Relaxed structures from a DFT study of Al substituting for Ni at the coincidence interface of NiAl(110) with two sheets of graphene

They can include metastable forms and reference structures, such as a clean host or a free molecule. Learned potentials proposed many of the starting structures, and made any amorphous part.

A periodic cell (Al65Ni63), relaxed in r2SCAN+rVV10:
128
Lattice="11.4287 0 0 0 11.4287 0 0 0 11.4287" pbc="T T T"
Ni 11.42 2.79 0.004
Ni 2.86 2.866 0.004
Ni 5.705 2.851 0.004
Ni 8.551 2.865 0.004
Ni 2.846 5.711 0.004
Ni 5.706 5.711 0.004
Ni 8.566 5.711 0.004
Ni 11.42 5.711 0.004
Ni 2.861 8.557 0.004
Ni 5.706 8.571 0.004
Ni 8.551 8.556 0.004
Ni 11.42 8.633 0.004
Ni 2.783 11.425 0.004
Ni 5.706 11.425 0.004
Ni 8.629 11.425 0.005
Al 11.42 11.425 0.004
Al 4.281 1.424 1.431
Al 7.13 1.424 1.431
Al 1.419 4.287 1.432
Al 4.281 4.287 1.432
Al 7.13 4.287 1.432
Al 9.992 4.286 1.432
Al 1.419 7.136 1.432
Al 4.281 7.135 1.432
Al 7.13 7.135 1.432
Al 9.992 7.136 1.432
Al 4.281 9.998 1.432
Al 7.13 9.998 1.432
Al 1.487 1.492 1.501
Al 9.924 1.493 1.501
Al 1.488 9.929 1.501
Al 9.924 9.929 1.501
Ni 11.419 11.425 2.797
Ni 2.878 2.883 2.891
Ni 5.706 2.858 2.865
Ni 8.533 2.883 2.891
Ni 11.42 2.866 2.874
Ni 2.853 5.711 2.866
Ni 5.706 5.711 2.86
Ni 8.559 5.711 2.865
Ni 11.42 5.711 2.859
Ni 2.878 8.539 2.891
Ni 8.533 8.539 2.892
Ni 5.705 8.564 2.865
Ni 11.42 8.556 2.874
Ni 2.86 11.426 2.874
Ni 5.706 11.425 2.858
Ni 8.551 11.425 2.874
Al 1.419 1.424 4.294
Al 4.282 1.425 4.294
Al 7.13 1.425 4.294
Al 9.993 1.424 4.294
Al 1.42 4.287 4.295
Al 4.285 4.29 4.298
Al 7.126 4.291 4.298
Al 9.992 4.287 4.295
Al 1.42 7.135 4.295
Al 4.285 7.131 4.298
Al 7.126 7.131 4.298
Al 9.992 7.135 4.295
Al 1.419 9.998 4.294
Al 4.282 9.997 4.294
Al 7.13 9.997 4.294
Al 9.992 9.998 4.294
Ni 2.853 2.858 5.718
Ni 5.706 2.852 5.718
Ni 8.559 2.858 5.719
Ni 11.42 2.851 5.718
Ni 2.847 5.711 5.719
Ni 5.706 5.711 5.718
Ni 8.564 5.711 5.718
Ni 11.42 5.711 5.718
Ni 2.853 8.564 5.718
Ni 5.706 8.57 5.718
Ni 8.558 8.564 5.719
Ni 11.42 8.571 5.718
Ni 2.846 11.426 5.718
Ni 5.706 11.425 5.718
Ni 8.565 11.425 5.719
Ni 11.42 11.425 5.718
Al 1.419 1.424 7.143
Al 4.282 1.425 7.143
Al 7.13 1.425 7.143
Al 9.992 1.424 7.143
Al 1.42 4.287 7.142
Al 4.285 4.29 7.139
Al 7.126 4.291 7.139
Al 9.992 4.287 7.143
Al 1.419 7.135 7.142
Al 4.285 7.131 7.139
Al 7.126 7.132 7.139
Al 9.992 7.135 7.142
Al 1.419 9.998 7.143
Al 4.282 9.997 7.143
Al 7.13 9.997 7.143
Al 9.992 9.998 7.143
Ni 2.879 2.883 8.545
Ni 8.533 2.883 8.546
Ni 2.879 8.539 8.545
Ni 8.533 8.539 8.545
Ni 5.706 2.858 8.572
Ni 11.42 2.866 8.563
Ni 2.853 5.711 8.571
Ni 5.706 5.711 8.577
Ni 8.559 5.711 8.571
Ni 11.42 5.711 8.578
Ni 5.706 8.564 8.572
Ni 11.42 8.556 8.563
Ni 2.861 11.426 8.563
Ni 5.706 11.425 8.579
Ni 8.551 11.425 8.563
Ni 11.42 11.425 8.639
Al 1.488 1.493 9.936
Al 9.924 1.493 9.936
Al 1.488 9.929 9.936
Al 9.924 9.929 9.936
Al 4.281 1.424 10.005
Al 7.131 1.424 10.005
Al 1.419 4.286 10.005
Al 4.281 4.287 10.005
Al 7.13 4.287 10.005
Al 9.992 4.286 10.005
Al 1.419 7.136 10.005
Al 4.282 7.136 10.005
Al 7.13 7.135 10.005
Al 9.992 7.136 10.005
Al 4.281 9.998 10.005
Al 7.13 9.998 10.005

A periodic cell (Al55C80Ni53), relaxed in r2SCAN+rVV10 with the first 58 atoms held:
188
Lattice="8.5725 0 0 0 12.1234 0 -4.1205 0 20.717" pbc="T T T"
C -2.242 1.199 15.523
C -0.816 1.199 15.523
C 2.044 1.199 15.521
C 3.47 1.199 15.521
C -2.959 2.412 15.52
C -0.099 2.412 15.523
C 1.327 2.412 15.523
C 4.187 2.412 15.52
C -2.242 3.624 15.518
C -0.817 3.624 15.521
C 2.045 3.624 15.52
C 3.47 3.624 15.517
C -2.959 4.836 15.518
C -0.098 4.836 15.52
C 1.327 4.836 15.518
C 4.188 4.836 15.517
C -2.242 6.049 15.521
C -0.816 6.049 15.519
C 2.044 6.049 15.517
C 3.47 6.049 15.518
C -2.959 7.262 15.518
C -0.098 7.261 15.52
C 1.327 7.261 15.518
C 4.188 7.262 15.517
C -2.242 8.473 15.518
C -0.817 8.473 15.521
C 2.045 8.473 15.52
C 3.47 8.473 15.517
C -2.959 9.685 15.52
C -0.099 9.686 15.523
C 1.327 9.686 15.523
C 4.187 9.686 15.52
C -2.242 10.898 15.523
C -0.816 10.898 15.523
C 2.044 10.899 15.521
C 3.47 10.899 15.521
C -2.96 12.11 15.522
C -0.098 12.11 15.523
C 1.327 12.11 15.521
C 4.188 12.11 15.52
Al -2.02 2.006 19.077
Al 0.838 2.009 19.075
Al 3.696 2.007 19.075
Al -2.019 6.049 19.073
Al 0.839 6.049 19.079
Al 3.695 6.049 19.073
Al -2.02 10.091 19.077
Al 0.838 10.088 19.075
Al 3.696 10.09 19.075
Ni -3.449 4.03 19.255
Ni -0.593 4.028 19.253
Ni 2.267 4.027 19.254
Ni -3.449 8.068 19.255
Ni -0.593 8.07 19.253
Ni 2.267 8.07 19.254
Ni -3.45 12.11 19.255
Ni -0.588 12.11 19.254
Ni 2.263 12.11 19.255
Al 2.1 4.028 0.446
Al 4.958 4.028 0.444
Al 7.817 4.028 0.446
Al 4.958 8.07 0.45
Ni 0.672 2.007 0.474
Ni 3.53 2.009 0.47
Ni 6.387 2.009 0.469
Ni 0.672 6.05 0.473
Ni 3.529 6.048 0.469
Ni 6.388 6.048 0.469
Al 2.102 8.071 0.451
Al 7.815 8.071 0.452
Ni 0.672 10.09 0.476
Ni 3.531 10.09 0.478
Ni 6.386 10.09 0.478
Al 2.102 12.109 0.451
Al 4.958 12.11 0.452
Al 7.814 12.109 0.451
Al 2.102 2.005 2.475
Al 4.959 2.006 2.476
Al 7.815 2.006 2.475
Ni 0.672 4.028 2.465
Ni 3.529 4.028 2.452
Ni 6.387 4.029 2.452
Al 2.102 6.051 2.475
Al 4.958 6.05 2.475
Al 7.816 6.051 2.475
Ni 0.672 8.072 2.467
Ni 3.532 8.069 2.47
Ni 6.385 8.069 2.47
Al 2.107 10.09 2.489
Al 4.959 10.09 2.49
Al 7.81 10.09 2.49
Ni 0.672 12.108 2.467
Ni 3.532 12.111 2.47
Ni 6.385 12.111 2.47
Ni 0.672 2.023 4.493
Ni 3.529 2.009 4.494
Ni 6.389 2.009 4.494
Al -0.761 4.028 4.486
Al 2.106 4.028 4.487
Al 4.959 4.028 4.475
Ni 0.673 6.034 4.493
Ni 3.528 6.048 4.493
Ni 6.389 6.048 4.493
Al -0.756 8.068 4.499
Al 2.102 8.068 4.499
Al 4.959 8.073 4.51
Ni 0.673 10.09 4.499
Ni 3.547 10.09 4.527
Ni 6.371 10.09 4.528
Al -0.756 12.112 4.5
Al 2.101 12.112 4.499
Al 4.959 12.107 4.51
Al -0.763 2.015 6.51
Al 2.109 2.016 6.509
Al 4.959 1.991 6.492
Ni 0.672 4.029 6.496
Ni 3.549 4.028 6.488
Ni 6.37 4.028 6.488
Al -0.763 6.041 6.508
Al 2.109 6.041 6.51
Al 4.959 6.066 6.492
Ni 0.673 8.065 6.513
Ni 3.521 8.091 6.53
Ni 6.397 8.091 6.529
Al -0.737 10.09 6.507
Al 2.083 10.089 6.507
Ni 0.674 12.115 6.514
Ni 3.52 12.089 6.53
Ni 6.397 12.089 6.53
Al 4.959 10.09 6.625
Ni 3.579 2.041 8.42
Ni 6.338 2.042 8.42
Ni 0.675 2.054 8.415
Ni 0.669 6.002 8.415
Ni 3.583 6.016 8.421
Ni 6.339 6.015 8.418
Ni 3.339 10.091 8.499
Ni 6.577 10.089 8.499
Al -0.8 0.137 8.623
Al 2.147 0.137 8.627
Al -0.771 4.027 8.603
Al 2.118 4.031 8.598
Al 4.959 4.028 8.639
Al -0.8 7.922 8.625
Al 2.146 7.917 8.623
Al 4.959 8.098 8.625
Al 4.961 12.083 8.624
Al 0.677 10.091 8.94
C -1.604 0.006 12.209
C 1.258 0.007 12.208
C 2.683 0.006 12.203
C 5.544 0.006 12.204
C -0.885 1.218 12.197
C 0.539 1.219 12.195
C 3.402 1.219 12.193
C 4.826 1.218 12.194
C -1.604 2.43 12.184
C 1.258 2.43 12.184
C 2.682 2.43 12.184
C 5.545 2.43 12.184
C -0.885 3.642 12.176
C 0.54 3.642 12.176
C 3.401 3.642 12.177
C 4.826 3.642 12.176
C -1.604 4.855 12.178
C 1.258 4.855 12.176
C 2.683 4.855 12.175
C 5.544 4.855 12.179
C -0.885 6.067 12.188
C 0.539 6.067 12.184
C 3.402 6.067 12.182
C 4.825 6.067 12.186
C -1.604 7.279 12.198
C 1.258 7.279 12.197
C 2.683 7.279 12.193
C 5.544 7.279 12.195
C -0.886 8.491 12.212
C 0.539 8.491 12.213
C 3.401 8.492 12.206
C 4.826 8.492 12.202
C -1.605 9.704 12.218
C 1.259 9.704 12.219
C 2.684 9.704 12.215
C 5.544 9.704 12.213
C -0.886 10.917 12.221
C 0.539 10.917 12.218
C 3.402 10.916 12.211
C 4.826 10.916 12.211

A periodic cell (Al55C80Ni53), relaxed in r2SCAN+rVV10 with the first 58 atoms held:
188
Lattice="8.5725 0 0 0 12.1234 0 -4.1205 0 20.717" pbc="T T T"
C -2.242 1.199 15.523
C -0.816 1.199 15.523
C 2.044 1.199 15.521
C 3.47 1.199 15.521
C -2.959 2.412 15.52
C -0.099 2.412 15.523
C 1.327 2.412 15.523
C 4.187 2.412 15.52
C -2.242 3.624 15.518
C -0.817 3.624 15.521
C 2.045 3.624 15.52
C 3.47 3.624 15.517
C -2.959 4.836 15.518
C -0.098 4.836 15.52
C 1.327 4.836 15.518
C 4.188 4.836 15.517
C -2.242 6.049 15.521
C -0.816 6.049 15.519
C 2.044 6.049 15.517
C 3.47 6.049 15.518
C -2.959 7.262 15.518
C -0.098 7.261 15.52
C 1.327 7.261 15.518
C 4.188 7.262 15.517
C -2.242 8.473 15.518
C -0.817 8.473 15.521
C 2.045 8.473 15.52
C 3.47 8.473 15.517
C -2.959 9.685 15.52
C -0.099 9.686 15.523
C 1.327 9.686 15.523
C 4.187 9.686 15.52
C -2.242 10.898 15.523
C -0.816 10.898 15.523
C 2.044 10.899 15.521
C 3.47 10.899 15.521
C -2.96 12.11 15.522
C -0.098 12.11 15.523
C 1.327 12.11 15.521
C 4.188 12.11 15.52
Al -2.02 2.006 19.077
Al 0.838 2.009 19.075
Al 3.696 2.007 19.075
Al -2.019 6.049 19.073
Al 0.839 6.049 19.079
Al 3.695 6.049 19.073
Al -2.02 10.091 19.077
Al 0.838 10.088 19.075
Al 3.696 10.09 19.075
Ni -3.449 4.03 19.255
Ni -0.593 4.028 19.253
Ni 2.267 4.027 19.254
Ni -3.449 8.068 19.255
Ni -0.593 8.07 19.253
Ni 2.267 8.07 19.254
Ni -3.45 12.11 19.255
Ni -0.588 12.11 19.254
Ni 2.263 12.11 19.255
Al 4.958 4.03 0.45
Al 4.958 8.069 0.45
Al 2.1 12.111 0.445
Al 4.958 12.111 0.446
Al 7.817 12.111 0.446
Ni 0.672 2.009 0.473
Ni 3.53 2.007 0.469
Ni 6.387 2.007 0.469
Al 2.102 4.03 0.451
Al 7.815 4.03 0.451
Ni 0.672 6.049 0.475
Ni 3.53 6.049 0.478
Ni 6.387 6.049 0.478
Al 2.102 8.069 0.451
Al 7.815 8.068 0.451
Ni 0.672 10.09 0.473
Ni 3.53 10.091 0.469
Ni 6.387 10.091 0.469
Al 2.102 2.011 2.474
Al 4.959 2.011 2.474
Al 7.816 2.011 2.474
Ni 0.673 4.032 2.466
Ni 3.533 4.029 2.469
Ni 6.386 4.029 2.469
Al 2.107 6.05 2.49
Al 4.959 6.05 2.491
Al 7.811 6.05 2.49
Ni 0.673 8.068 2.466
Ni 3.533 8.071 2.469
Ni 6.385 8.071 2.469
Al 2.102 10.089 2.474
Al 4.959 10.089 2.474
Al 7.816 10.089 2.474
Ni 0.673 12.112 2.465
Ni 3.53 12.111 2.452
Ni 6.388 12.112 2.452
Ni 0.673 1.994 4.492
Ni 3.53 2.009 4.492
Ni 6.389 2.008 4.492
Al -0.756 4.029 4.498
Al 2.103 4.029 4.498
Al 4.96 4.034 4.51
Ni 0.674 6.051 4.501
Ni 3.546 6.051 4.53
Ni 6.373 6.051 4.53
Al -0.756 8.073 4.498
Al 2.103 8.073 4.498
Al 4.96 8.067 4.51
Ni 0.673 10.107 4.492
Ni 3.53 10.093 4.492
Ni 6.39 10.093 4.492
Al -0.76 12.112 4.486
Al 2.107 12.113 4.486
Al 4.959 12.112 4.474
Al -0.762 2.002 6.508
Al 2.111 2.002 6.507
Al 4.96 2.027 6.491
Ni 0.674 4.022 6.505
Ni 3.522 4.053 6.528
Ni 6.399 4.053 6.529
Al -0.732 6.051 6.514
Al 2.081 6.051 6.515
Ni 3.522 8.049 6.528
Ni 6.399 8.049 6.529
Ni 0.674 8.081 6.505
Al -0.762 10.101 6.508
Al 2.11 10.101 6.507
Al 4.96 10.075 6.491
Ni 0.674 12.113 6.495
Ni 3.55 12.113 6.487
Ni 6.369 12.113 6.486
Al 4.96 6.051 6.623
Ni 0.675 1.963 8.412
Ni 3.58 1.976 8.418
Ni 6.339 1.979 8.418
Ni 0.676 10.14 8.412
Ni 3.58 10.126 8.419
Ni 6.339 10.123 8.418
Ni 3.351 6.052 8.502
Ni 6.572 6.051 8.499
Al -0.795 3.883 8.622
Al 2.144 3.885 8.616
Al 4.96 4.057 8.626
Al 4.96 8.046 8.626
Al -0.795 8.22 8.622
Al 2.144 8.217 8.616
Al -0.772 12.113 8.597
Al 2.119 12.113 8.602
Al 4.962 12.113 8.635
Al 0.673 6.051 8.968
C -1.535 0.006 12.177
C 1.326 0.006 12.174
C 2.751 0.006 12.173
C 5.612 0.006 12.178
C -0.817 1.218 12.182
C 0.607 1.218 12.179
C 3.47 1.218 12.179
C 4.894 1.218 12.181
C -1.536 2.43 12.191
C 1.327 2.43 12.192
C 2.751 2.43 12.19
C 5.613 2.43 12.191
C -0.817 3.642 12.205
C 0.608 3.642 12.207
C 3.469 3.642 12.202
C 4.894 3.642 12.199
C -1.536 4.855 12.217
C 1.327 4.854 12.217
C 2.751 4.855 12.213
C 5.612 4.855 12.212
C -0.819 6.067 12.225
C 0.607 6.067 12.218
C 3.47 6.067 12.214
C 4.893 6.067 12.216
C -1.536 7.28 12.217
C 1.327 7.281 12.217
C 2.751 7.28 12.213
C 5.612 7.28 12.212
C -0.817 8.492 12.204
C 0.608 8.493 12.207
C 3.469 8.493 12.202
C 4.894 8.493 12.199
C -1.536 9.705 12.191
C 1.327 9.705 12.192
C 2.75 9.705 12.19
C 5.613 9.705 12.19
C -0.817 10.917 12.181
C 0.607 10.917 12.179
C 3.47 10.916 12.179
C 4.894 10.916 12.181

A periodic cell (Al55C80Ni53), relaxed in r2SCAN+rVV10 with the first 58 atoms held:
188
Lattice="8.5725 0 0 0 12.1234 0 -4.1205 0 20.717" pbc="T T T"
C -2.242 1.199 15.523
C -0.816 1.199 15.523
C 2.044 1.199 15.521
C 3.47 1.199 15.521
C -2.959 2.412 15.52
C -0.099 2.412 15.523
C 1.327 2.412 15.523
C 4.187 2.412 15.52
C -2.242 3.624 15.518
C -0.817 3.624 15.521
C 2.045 3.624 15.52
C 3.47 3.624 15.517
C -2.959 4.836 15.518
C -0.098 4.836 15.52
C 1.327 4.836 15.518
C 4.188 4.836 15.517
C -2.242 6.049 15.521
C -0.816 6.049 15.519
C 2.044 6.049 15.517
C 3.47 6.049 15.518
C -2.959 7.262 15.518
C -0.098 7.261 15.52
C 1.327 7.261 15.518
C 4.188 7.262 15.517
C -2.242 8.473 15.518
C -0.817 8.473 15.521
C 2.045 8.473 15.52
C 3.47 8.473 15.517
C -2.959 9.685 15.52
C -0.099 9.686 15.523
C 1.327 9.686 15.523
C 4.187 9.686 15.52
C -2.242 10.898 15.523
C -0.816 10.898 15.523
C 2.044 10.899 15.521
C 3.47 10.899 15.521
C -2.96 12.11 15.522
C -0.098 12.11 15.523
C 1.327 12.11 15.521
C 4.188 12.11 15.52
Al -2.02 2.006 19.077
Al 0.838 2.009 19.075
Al 3.696 2.007 19.075
Al -2.019 6.049 19.073
Al 0.839 6.049 19.079
Al 3.695 6.049 19.073
Al -2.02 10.091 19.077
Al 0.838 10.088 19.075
Al 3.696 10.09 19.075
Ni -3.449 4.03 19.255
Ni -0.593 4.028 19.253
Ni 2.267 4.027 19.254
Ni -3.449 8.068 19.255
Ni -0.593 8.07 19.253
Ni 2.267 8.07 19.254
Ni -3.45 12.11 19.255
Ni -0.588 12.11 19.254
Ni 2.263 12.11 19.255
Al 2.102 12.111 0.445
Al 4.956 12.111 0.447
Al 7.814 12.111 0.445
Ni 0.671 2.007 0.469
Ni 3.529 2.009 0.473
Ni 6.386 2.007 0.469
Al 2.099 4.03 0.451
Al 4.958 4.03 0.45
Al 7.815 4.03 0.451
Ni 0.67 6.049 0.478
Ni 3.528 6.049 0.476
Ni 6.388 6.049 0.478
Al 2.099 8.068 0.451
Al 4.958 8.068 0.451
Al 7.814 8.069 0.451
Ni 0.67 10.091 0.469
Ni 3.529 10.089 0.473
Ni 6.386 10.091 0.469
Al 2.098 2.011 2.474
Al 4.957 2.011 2.474
Al 7.814 2.01 2.474
Ni 0.668 4.029 2.469
Ni 3.528 4.032 2.467
Ni 6.387 4.029 2.469
Al 2.093 6.05 2.49
Al 4.962 6.05 2.49
Al 7.814 6.05 2.491
Ni 0.668 8.071 2.469
Ni 3.528 8.068 2.467
Ni 6.387 8.071 2.469
Al 2.098 10.089 2.474
Al 4.957 10.088 2.475
Al 7.814 10.089 2.474
Ni 0.671 12.112 2.451
Ni 3.527 12.111 2.466
Ni 6.385 12.111 2.452
Ni 0.67 2.009 4.492
Ni 3.527 1.994 4.492
Ni 6.383 2.008 4.492
Al -0.76 4.034 4.51
Al 2.097 4.029 4.498
Al 4.956 4.029 4.498
Ni 0.654 6.051 4.53
Ni 3.527 6.051 4.502
Ni 6.399 6.05 4.531
Al -0.76 8.067 4.51
Al 2.097 8.072 4.498
Al 4.956 8.072 4.498
Ni 0.67 10.092 4.492
Ni 3.527 10.107 4.492
Ni 6.383 10.093 4.493
Al -0.759 12.112 4.474
Al 2.093 12.112 4.485
Al 4.961 12.112 4.486
Al -0.76 2.027 6.491
Al 2.09 2.001 6.507
Al 4.963 2.001 6.508
Ni 3.526 4.022 6.506
Ni 0.678 4.053 6.528
Ni 6.373 4.053 6.53
Al 2.119 6.051 6.516
Al 4.932 6.051 6.515
Ni 0.678 8.049 6.528
Ni 6.373 8.049 6.53
Ni 3.526 8.08 6.506
Al -0.76 10.075 6.491
Al 2.089 10.101 6.507
Al 4.962 10.101 6.508
Ni 0.65 12.113 6.487
Ni 3.526 12.113 6.495
Ni 6.403 12.113 6.486
Al -0.76 6.051 6.623
Ni 0.62 1.976 8.419
Ni 3.524 1.962 8.412
Ni 6.433 1.979 8.418
Ni 0.62 10.126 8.419
Ni 3.525 10.14 8.412
Ni 6.433 10.123 8.418
Ni 0.847 6.051 8.502
Ni 6.202 6.051 8.499
Al 2.056 3.884 8.616
Al 4.995 3.882 8.623
Al -0.761 4.056 8.626
Al -0.76 8.046 8.626
Al 2.055 8.217 8.616
Al 4.995 8.22 8.622
Al -0.762 12.113 8.634
Al 2.081 12.112 8.602
Al 4.972 12.113 8.598
Al 3.526 6.051 8.967
C -0.826 1.204 12.18
C 0.598 1.204 12.178
C 3.46 1.204 12.178
C 4.884 1.204 12.18
C -1.545 2.416 12.188
C 1.317 2.416 12.189
C 2.741 2.416 12.191
C 5.604 2.416 12.19
C -0.827 3.628 12.198
C 0.598 3.628 12.2
C 3.46 3.627 12.207
C 4.885 3.628 12.203
C -1.545 4.841 12.211
C 1.316 4.84 12.212
C 2.74 4.84 12.216
C 5.604 4.841 12.217
C -0.826 6.053 12.214
C 0.598 6.053 12.211
C 3.46 6.053 12.219
C 4.886 6.053 12.225
C -1.545 7.265 12.21
C 1.316 7.266 12.212
C 2.74 7.267 12.216
C 5.604 7.266 12.217
C -0.827 8.479 12.198
C 0.598 8.479 12.2
C 3.46 8.479 12.206
C 4.885 8.478 12.203
C -1.545 9.691 12.188
C 1.317 9.691 12.189
C 2.741 9.691 12.19
C 5.603 9.691 12.19
C -0.826 10.902 12.18
C 0.598 10.902 12.178
C 3.46 10.902 12.178
C 4.884 10.902 12.179
C -1.545 12.115 12.176
C 1.317 12.115 12.173
C 2.742 12.115 12.171
C 5.603 12.115 12.175

A periodic cell (Al55C80Ni53), relaxed in r2SCAN+rVV10 with the first 58 atoms held:
188
Lattice="8.5725 0 0 0 12.1234 0 -4.1205 0 20.717" pbc="T T T"
C -2.242 1.199 15.523
C -0.816 1.199 15.523
C 2.044 1.199 15.521
C 3.47 1.199 15.521
C -2.959 2.412 15.52
C -0.099 2.412 15.523
C 1.327 2.412 15.523
C 4.187 2.412 15.52
C -2.242 3.624 15.518
C -0.817 3.624 15.521
C 2.045 3.624 15.52
C 3.47 3.624 15.517
C -2.959 4.836 15.518
C -0.098 4.836 15.52
C 1.327 4.836 15.518
C 4.188 4.836 15.517
C -2.242 6.049 15.521
C -0.816 6.049 15.519
C 2.044 6.049 15.517
C 3.47 6.049 15.518
C -2.959 7.262 15.518
C -0.098 7.261 15.52
C 1.327 7.261 15.518
C 4.188 7.262 15.517
C -2.242 8.473 15.518
C -0.817 8.473 15.521
C 2.045 8.473 15.52
C 3.47 8.473 15.517
C -2.959 9.685 15.52
C -0.099 9.686 15.523
C 1.327 9.686 15.523
C 4.187 9.686 15.52
C -2.242 10.898 15.523
C -0.816 10.898 15.523
C 2.044 10.899 15.521
C 3.47 10.899 15.521
C -2.96 12.11 15.522
C -0.098 12.11 15.523
C 1.327 12.11 15.521
C 4.188 12.11 15.52
Al -2.02 2.006 19.077
Al 0.838 2.009 19.075
Al 3.696 2.007 19.075
Al -2.019 6.049 19.073
Al 0.839 6.049 19.079
Al 3.695 6.049 19.073
Al -2.02 10.091 19.077
Al 0.838 10.088 19.075
Al 3.696 10.09 19.075
Ni -3.449 4.03 19.255
Ni -0.593 4.028 19.253
Ni 2.267 4.027 19.254
Ni -3.449 8.068 19.255
Ni -0.593 8.07 19.253
Ni 2.267 8.07 19.254
Ni -3.45 12.11 19.255
Ni -0.588 12.11 19.254
Ni 2.263 12.11 19.255
Al 2.101 4.028 0.446
Al 4.956 4.028 0.445
Al 7.815 4.028 0.445
Ni 0.671 2.008 0.469
Ni 3.529 2.006 0.474
Ni 6.386 2.008 0.469
Ni 0.671 6.048 0.469
Ni 3.528 6.049 0.474
Ni 6.387 6.047 0.469
Al 2.099 8.07 0.451
Al 4.958 8.07 0.451
Al 7.815 8.07 0.451
Ni 0.67 10.09 0.477
Ni 3.529 10.089 0.476
Ni 6.387 10.089 0.477
Al 2.1 12.108 0.451
Al 4.958 12.109 0.453
Al 7.814 12.109 0.451
Al 2.099 2.004 2.475
Al 4.958 2.004 2.475
Al 7.814 2.005 2.476
Ni 0.671 4.027 2.453
Ni 3.529 4.027 2.464
Ni 6.385 4.027 2.452
Al 2.099 6.05 2.475
Al 4.958 6.05 2.475
Al 7.815 6.049 2.475
Ni 0.669 8.068 2.47
Ni 3.528 8.071 2.467
Ni 6.388 8.068 2.469
Al 2.094 10.089 2.489
Al 4.963 10.089 2.489
Al 7.814 10.089 2.489
Ni 0.669 12.11 2.469
Ni 3.528 12.107 2.468
Ni 6.388 12.11 2.47
Ni 0.672 2.007 4.493
Ni 3.528 2.021 4.493
Ni 6.384 2.007 4.494
Al -0.759 4.027 4.475
Al 2.094 4.027 4.487
Al 4.962 4.027 4.486
Ni 0.672 6.046 4.494
Ni 3.528 6.032 4.493
Ni 6.383 6.046 4.493
Al -0.758 8.071 4.51
Al 2.099 8.066 4.499
Al 4.957 8.066 4.499
Ni 0.653 10.088 4.526
Ni 3.528 10.088 4.498
Ni 6.402 10.088 4.527
Al -0.758 12.105 4.51
Al 2.099 12.111 4.499
Al 4.956 12.111 4.5
Al -0.758 1.989 6.493
Al 2.091 2.013 6.509
Al 4.963 2.013 6.51
Ni 0.651 4.026 6.488
Ni 3.528 4.026 6.496
Ni 6.403 4.026 6.488
Al 2.092 6.039 6.51
Al 4.964 6.039 6.508
Al -0.759 6.063 6.491
Ni 0.679 8.089 6.529
Ni 3.527 8.063 6.514
Ni 6.376 8.089 6.53
Al 2.116 10.088 6.505
Al 4.938 10.088 6.506
Ni 0.68 12.087 6.529
Ni 3.527 12.112 6.515
Ni 6.376 12.087 6.53
Al -0.758 10.088 6.623
Ni 0.622 2.039 8.42
Ni 6.435 2.041 8.42
Ni 3.525 2.051 8.415
Ni 0.616 6.013 8.421
Ni 3.53 6 8.415
Ni 6.435 6.013 8.418
Ni 0.86 10.087 8.499
Ni 6.197 10.087 8.497
Al 2.052 0.135 8.627
Al 5.001 0.135 8.624
Al -0.759 4.025 8.639
Al 2.083 4.028 8.599
Al 4.971 4.025 8.603
Al 2.054 7.915 8.623
Al 5 7.919 8.626
Al -0.76 8.096 8.625
Al -0.76 12.081 8.623
Al 3.522 10.089 8.934
C -0.822 1.181 12.195
C 0.603 1.181 12.193
C 3.465 1.182 12.197
C 4.889 1.181 12.197
C -1.541 2.393 12.184
C 1.322 2.393 12.184
C 2.745 2.393 12.184
C 5.608 2.393 12.185
C -0.822 3.605 12.177
C 0.603 3.605 12.177
C 3.464 3.605 12.177
C 4.889 3.605 12.175
C -1.54 4.818 12.178
C 1.321 4.818 12.176
C 2.746 4.818 12.175
C 5.607 4.818 12.178
C -0.821 6.03 12.186
C 0.602 6.03 12.181
C 3.465 6.03 12.184
C 4.889 6.03 12.187
C -1.54 7.242 12.195
C 1.321 7.242 12.193
C 2.746 7.242 12.196
C 5.608 7.241 12.199
C -0.822 8.454 12.202
C 0.603 8.455 12.204
C 3.465 8.454 12.215
C 4.89 8.454 12.213
C -1.54 9.667 12.213
C 1.321 9.667 12.214
C 2.745 9.666 12.22
C 5.609 9.667 12.222
C -0.822 10.879 12.212
C 0.602 10.879 12.21
C 3.465 10.88 12.221
C 4.89 10.879 12.224
C -1.54 12.092 12.206
C 1.321 12.092 12.204
C 2.746 12.093 12.208
C 5.608 12.092 12.211
